Relaxed point defects in Ta3BeB5 (P-62m)

Each is one defect in a periodic cell, named by the atoms that it adds and removes. Nearby atoms may have rearranged, and its site needn't be the most stable one. Unless it was free, the lattice is the bulk crystal's, which may come from another functional.

One interstitial H atom (B10Be2HTa6), relaxed in r2SCAN with the lattice free:
19
Lattice="-2.7425 -4.7502 0 5.4851 0 0 0 0 6.5396" pbc="T T T"
B -0.005 -3.176 1.626
B -1.801 -3.12 1.636
B 0.942 -1.648 1.636
B 2.738 -1.593 1.626
Be -0.005 -0.009 1.648
B 3.588 -0.009 1.636
Ta 1.816 -3.163 3.251
Ta -0.927 -1.606 3.251
Ta 1.839 -0.009 3.251
B -0.005 -3.176 4.876
B -1.801 -3.12 4.866
B 0.942 -1.648 4.866
B 2.738 -1.593 4.876
Be -0.005 -0.009 4.854
B 3.588 -0.009 4.866
Ta 1.796 -3.128 6.521
Ta -0.947 -1.641 6.521
H -0.005 -0.009 6.521
Ta 1.879 -0.009 6.521
